Relaxed crystal structures

VSnAs2 (P63/mmc), relaxed in r2SCAN+rVV10:
{"group": "P6_3/mmc", "cell": {"a": 3.459, "c": 15.16}, "sites": [["V", "2a", 0, 0, 0], ["Sn", "2b", 0, 0, 0.25], ["As", "4f", "1/3", "2/3", 0.1004]]}

VAs2 (C2/m), relaxed in r2SCAN+rVV10:
{"group": "C2/m", "cell": {"a": 9.009, "b": 3.271, "c": 7.448, "beta": 119.94}, "sites": [["V", "4i", 0.1546, 0, 0.1945], ["As", "4i", 0.4039, 0, 0.1047], ["As", "4i", 0.1472, 0, 0.5344]]}

VSnAs2 (P3), relaxed in r2SCAN+rVV10:
{"group": "P3", "cell": {"a": 6.973, "c": 38.378}, "sites": [["V", "1a", 0, 0, 0], ["V", "3d", 0.5005, 0.0011, 0], ["V", "1a", 0, 0, 0.0801], ["V", "3d", 0.4994, -0.001, 0.0803], ["V", "1a", 0, 0, 0.1606], ["V", "3d", 0.5001, 0.0033, 0.1609], ["V", "1a", 0, 0, 0.9198], ["V", "3d", 0.4989, -0.002, 0.9197], ["V", "1a", 0, 0, 0.8391], ["V", "3d", 0.5015, 0.0043, 0.8392], ["As", "1b", "1/3", "2/3", 0.0401], ["As", "3d", 0.8334, 0.6666, 0.0402], ["As", "1c", "2/3", "1/3", 0.1204], ["As", "3d", 0.1669, 0.3329, 0.1206], ["As", "1b", "1/3", "2/3", 0.1978], ["As", "3d", 0.8322, 0.658, 0.2007], ["As", "1c", "2/3", "1/3", 0.9596], ["As", "3d", 0.1667, 0.3333, 0.9599], ["As", "1b", "1/3", "2/3", 0.8789], ["As", "3d", 0.8339, 0.6673, 0.8798], ["As", "1c", "2/3", "1/3", 0.8001], ["As", "3d", 0.1744, 0.3465, 0.7995], ["Sn", "1a", 0, 0, 0.2496], ["Sn", "1b", "1/3", "2/3", 0.2658], ["Sn", "1c", "2/3", "1/3", 0.2559], ["As", "3d", 0.3393, 0.0042, 0.2999], ["Sn", "3d", 0.6582, -0.0054, 0.345], ["As", "1a", 0, 0, 0.3885], ["As", "1b", "1/3", "2/3", 0.3881], ["As", "1c", "2/3", "1/3", 0.3879], ["Sn", "3d", 0.3328, 0.0031, 0.4319], ["As", "3d", 0.6661, -0.0002, 0.4749], ["Sn", "1a", 0, 0, 0.5188], ["Sn", "1b", "1/3", "2/3", 0.519], ["Sn", "1c", "2/3", "1/3", 0.5186], ["As", "3d", 0.3338, 0.0007, 0.5624], ["Sn", "3d", 0.6651, -0.0045, 0.6053], ["As", "1a", 0, 0, 0.6505], ["As", "1b", "1/3", "2/3", 0.6489], ["As", "1c", "2/3", "1/3", 0.6511], ["Sn", "3d", 0.336, 0.0021, 0.6933], ["Sn", "1a", 0, 0, 0.755], ["Sn", "1b", "1/3", "2/3", 0.7478], ["As", "1c", "2/3", "1/3", 0.7375]]}

VSnAs2 (Pmmn), relaxed in r2SCAN+rVV10:
{"group": "Pmmn", "origin": 2, "cell": {"a": 3.937, "b": 5.687, "c": 71.341}, "sites": [["V", "4e", 0.25, 0, 0.0211], ["V", "4e", 0.75, 0.0001, 0.0634], ["V", "4e", 0.25, 0.0002, 0.1056], ["V", "4e", 0.75, -0.0001, 0.1479], ["V", "4e", 0.25, -0.0073, 0.1895], ["As", "2a", 0.75, 0.75, 0.0086], ["As", "2b", 0.75, 0.25, 0.0337], ["As", "2b", 0.25, 0.75, 0.0508], ["As", "2a", 0.25, 0.25, 0.0759], ["As", "2a", 0.75, 0.75, 0.0931], ["As", "2b", 0.75, 0.25, 0.1181], ["As", "2b", 0.25, 0.75, 0.1353], ["As", "2a", 0.25, 0.25, 0.16], ["As", "2a", 0.75, 0.75, 0.1775], ["As", "2b", 0.75, 0.25, 0.201], ["As", "2b", 0.25, 0.75, 0.2228], ["Sn", "2a", 0.25, 0.25, 0.2292], ["Sn", "2a", 0.75, 0.75, 0.2501], ["As", "2b", 0.75, 0.25, 0.2578], ["As", "2b", 0.25, 0.75, 0.2843], ["Sn", "2a", 0.25, 0.25, 0.2851], ["Sn", "2a", 0.75, 0.75, 0.3112], ["As", "2b", 0.75, 0.25, 0.3142], ["As", "2b", 0.25, 0.75, 0.3418], ["Sn", "2a", 0.25, 0.25, 0.3422], ["Sn", "2a", 0.75, 0.75, 0.3699], ["As", "2b", 0.75, 0.25, 0.3708], ["As", "2b", 0.25, 0.75, 0.3989], ["Sn", "2a", 0.25, 0.25, 0.3996], ["Sn", "2a", 0.75, 0.75, 0.4278], ["As", "2b", 0.75, 0.25, 0.4279], ["As", "2b", 0.25, 0.75, 0.4566], ["Sn", "2a", 0.25, 0.25, 0.457], ["Sn", "2a", 0.75, 0.75, 0.4854], ["As", "2b", 0.75, 0.25, 0.4855]]}

VSnAs2 (C2/m), relaxed in r2SCAN+rVV10:
{"group": "C2/m", "cell": {"a": 8.93, "b": 3.256, "c": 104.514, "beta": 89.18}, "sites": [["V", "4i", 0.8615, 0, 0.043], ["V", "4i", 0.7167, 0, 0.0189], ["V", "4i", 0.4397, 0, 0.105], ["V", "4i", 0.2948, 0, 0.0809], ["V", "4i", 0.0178, 0, 0.1669], ["V", "4i", 0.8729, 0, 0.1428], ["V", "4i", 0.5961, 0, 0.2289], ["V", "4i", 0.4509, 0, 0.2048], ["V", "4i", 0.1762, 0, 0.2906], ["V", "4i", 0.0294, 0, 0.2667], ["As", "4i", 0.1484, 0, 0.0375], ["As", "4i", 0.4298, 0, 0.0245], ["As", "4i", 0.7265, 0, 0.0994], ["As", "4i", 0.0079, 0, 0.0864], ["As", "4i", 0.3046, 0, 0.1614], ["As", "4i", 0.5861, 0, 0.1484], ["As", "4i", 0.8827, 0, 0.2233], ["As", "4i", 0.1641, 0, 0.2103], ["As", "4i", 0.4617, 0, 0.2855], ["As", "4i", 0.7428, 0, 0.2721], ["As", "4i", 0.4453, 0, 0.0598], ["As", "4i", 0.1329, 0, 0.0022], ["As", "4i", 0.0234, 0, 0.1217], ["As", "4i", 0.711, 0, 0.0641], ["As", "4i", 0.6015, 0, 0.1837], ["As", "4i", 0.2891, 0, 0.1261], ["As", "4i", 0.1798, 0, 0.2456], ["As", "4i", 0.8672, 0, 0.188], ["As", "4i", 0.7738, 0, 0.306], ["As", "4i", 0.4455, 0, 0.25], ["Sn", "4i", 0.0442, 0, 0.3188], ["Sn", "4i", 0.7972, 0, 0.3406], ["Sn", "4i", 0.5205, 0, 0.3584], ["Sn", "4i", 0.2557, 0, 0.3774], ["Sn", "4i", -0.0168, 0, 0.3963], ["Sn", "4i", 0.7153, 0, 0.415], ["Sn", "4i", 0.4453, 0, 0.4339], ["Sn", "4i", 0.1745, 0, 0.4528], ["Sn", "4i", 0.9048, 0, 0.4715], ["Sn", "4i", 0.6356, 0, 0.4907]]}

VSnAs2 (C2/m), relaxed in r2SCAN+rVV10:
{"group": "C2/m", "cell": {"a": 8.776, "b": 3.245, "c": 11.655, "beta": 106.02}, "sites": [["V", "4i", 0.1157, 0, 0.1111], ["As", "4i", 0.3831, 0, 0.0642], ["As", "4i", 0.7653, 0, 0.2569], ["Sn", "4i", 0.0816, 0, 0.3879]]}

VSnAs2 (P-1), relaxed in r2SCAN+rVV10:
{"group": "P-1", "cell": {"a": 3.775, "b": 6.116, "c": 71.071, "alpha": 88.44, "beta": 89.26, "gamma": 90}, "sites": [["V", "2i", 0.1769, 0.0594, 0.313], ["V", "2i", 0.1775, 0.5589, 0.314], ["V", "2i", 0.2052, 0.0327, 0.3962], ["V", "2i", 0.2052, 0.5328, 0.3962], ["V", "2i", 0.2411, 0.0066, 0.4792], ["V", "2i", 0.2411, 0.5066, 0.4792], ["V", "2i", 0.2771, 0.4803, 0.5623], ["V", "2i", 0.2772, 0.9803, 0.5623], ["V", "2i", 0.3099, 0.9541, 0.6453], ["V", "2i", 0.3107, 0.4545, 0.6454], ["Sn", "2i", 0.1919, 0.1416, 0.2429], ["Sn", "2i", 0.2053, 0.1421, 0.1856], ["Sn", "2i", 0.2191, 0.1588, 0.1286], ["Sn", "2i", 0.2328, 0.178, 0.0717], ["Sn", "2i", 0.2465, 0.2055, 0.0147], ["Sn", "2i", 0.2605, 0.3088, 0.9571], ["Sn", "2i", 0.274, 0.3306, 0.8999], ["Sn", "2i", 0.2873, 0.3519, 0.8429], ["Sn", "2i", 0.3009, 0.3675, 0.7859], ["Sn", "2i", 0.3151, 0.4182, 0.7296], ["As", "2i", 0.1826, 0.3022, 0.2841], ["As", "2i", 0.1877, 0.801, 0.3418], ["As", "2i", 0.193, 0.6966, 0.2422], ["As", "2i", 0.1946, 0.2918, 0.3677], ["As", "2i", 0.2059, 0.703, 0.1856], ["As", "2i", 0.2182, 0.7738, 0.4246], ["As", "2i", 0.2192, 0.7214, 0.1285], ["As", "2i", 0.2277, 0.2655, 0.4508], ["As", "2i", 0.2329, 0.742, 0.0715], ["As", "2i", 0.2462, 0.7573, 0.0146], ["As", "2i", 0.2542, 0.7476, 0.5077], ["As", "2i", 0.2601, 0.7469, 0.9567], ["As", "2i", 0.2637, 0.2393, 0.5339], ["As", "2i", 0.2742, 0.7675, 0.9002], ["As", "2i", 0.2879, 0.7888, 0.8433], ["As", "2i", 0.29, 0.7213, 0.5907], ["As", "2i", 0.2992, 0.2133, 0.6169], ["As", "2i", 0.3013, 0.8055, 0.7851], ["As", "2i", 0.3219, 0.6958, 0.6738], ["As", "2i", 0.3233, 0.1842, 0.6995]]}

VSnAs2 (P21), relaxed in r2SCAN+rVV10:
{"group": "P2_1", "cell": {"a": 5.783, "b": 6.234, "c": 45.788, "beta": 90.13}, "sites": [["V", "2a", 0.2253, 0, 0.1722], ["V", "2a", 0.2337, 0.5008, 0.1723], ["V", "2a", 0.2391, 0.0014, 0.0957], ["V", "2a", 0.2398, 0.5017, 0.0957], ["V", "2a", 0.2481, 0.0016, 0.0191], ["V", "2a", 0.2481, 0.5016, 0.0191], ["V", "2a", 0.2562, 0.0016, 0.9424], ["V", "2a", 0.2561, 0.5017, 0.9423], ["V", "2a", 0.2646, 0.0015, 0.8657], ["V", "2a", 0.2654, 0.5011, 0.8659], ["Sn", "2a", 0.0009, 0.8487, 0.4086], ["Sn", "2a", 0.0036, 0.8492, 0.5303], ["Sn", "2a", 0.0064, 0.8538, 0.6514], ["Sn", "2a", 0.0082, 0.8377, 0.2863], ["Sn", "2a", 0.0341, 0.8494, 0.7715], ["Sn", "2a", 0.4829, 0.337, 0.2867], ["Sn", "2a", 0.4901, 0.3475, 0.772], ["Sn", "2a", 0.496, 0.3495, 0.4087], ["Sn", "2a", 0.4976, 0.3492, 0.5304], ["Sn", "2a", 0.4995, 0.3538, 0.6516], ["As", "2a", 0.0009, 0.7821, 0.4698], ["As", "2a", 0.0035, 0.7813, 0.5909], ["As", "2a", 0.005, 0.785, 0.348], ["As", "2a", 0.0223, 0.778, 0.7111], ["As", "2a", 0.051, 0.773, 0.2175], ["As", "2a", 0.0738, 0.7507, 0.1341], ["As", "2a", 0.0818, 0.7516, 0.0574], ["As", "2a", 0.0901, 0.7515, 0.9808], ["As", "2a", 0.0978, 0.7518, 0.9041], ["As", "2a", 0.1094, 0.7517, 0.8282], ["As", "2a", 0.3954, 0.2508, 0.1344], ["As", "2a", 0.4059, 0.2514, 0.0575], ["As", "2a", 0.4139, 0.2516, 0.9808], ["As", "2a", 0.4188, 0.2695, 0.2161], ["As", "2a", 0.4225, 0.2515, 0.9043], ["As", "2a", 0.4327, 0.2522, 0.8285], ["As", "2a", 0.486, 0.2779, 0.7115], ["As", "2a", 0.4896, 0.285, 0.3481], ["As", "2a", 0.4984, 0.282, 0.4699], ["As", "2a", 0.499, 0.2821, 0.591]]}

VSnAs2 (P21/m), relaxed in r2SCAN+rVV10:
{"group": "P2_1/m", "cell": {"a": 5.687, "b": 3.921, "c": 72.386, "beta": 91.36}, "sites": [["V", "2e", 0.0064, 0.25, 0.0209], ["V", "2e", 0.0315, 0.25, 0.1043], ["V", "2e", 0.0538, 0.25, 0.1871], ["V", "2e", 0.456, 0.25, 0.8538], ["V", "2e", 0.481, 0.25, 0.9374], ["V", "2e", 0.5063, 0.25, 0.0208], ["V", "2e", 0.5315, 0.25, 0.1042], ["V", "2e", 0.5572, 0.25, 0.1871], ["V", "2e", 0.9565, 0.25, 0.8541], ["V", "2e", 0.9809, 0.25, 0.9375], ["Sn", "2e", 0.6693, 0.25, 0.2582], ["Sn", "2e", 0.6944, 0.25, 0.3152], ["Sn", "2e", 0.712, 0.25, 0.372], ["Sn", "2e", 0.7287, 0.25, 0.4289], ["Sn", "2e", 0.7457, 0.25, 0.4858], ["Sn", "2e", 0.7628, 0.25, 0.5428], ["Sn", "2e", 0.7797, 0.25, 0.5997], ["Sn", "2e", 0.7967, 0.25, 0.6567], ["Sn", "2e", 0.8167, 0.25, 0.7139], ["Sn", "2e", 0.9165, 0.25, 0.7703], ["As", "2e", 0.1795, 0.25, 0.2576], ["As", "2e", 0.194, 0.25, 0.3144], ["As", "2e", 0.1942, 0.25, 0.8248], ["As", "2e", 0.2116, 0.25, 0.3718], ["As", "2e", 0.2219, 0.25, 0.9082], ["As", "2e", 0.2285, 0.25, 0.429], ["As", "2e", 0.2456, 0.25, 0.4858], ["As", "2e", 0.2474, 0.25, 0.9916], ["As", "2e", 0.263, 0.25, 0.5425], ["As", "2e", 0.2724, 0.25, 0.075], ["As", "2e", 0.2798, 0.25, 0.5994], ["As", "2e", 0.297, 0.25, 0.158], ["As", "2e", 0.297, 0.25, 0.6567], ["As", "2e", 0.3147, 0.25, 0.7147], ["As", "2e", 0.6779, 0.25, 0.8005], ["As", "2e", 0.7138, 0.25, 0.8833], ["As", "2e", 0.7398, 0.25, 0.9667], ["As", "2e", 0.7652, 0.25, 0.0501], ["As", "2e", 0.7872, 0.25, 0.2172], ["As", "2e", 0.7896, 0.25, 0.1335]]}
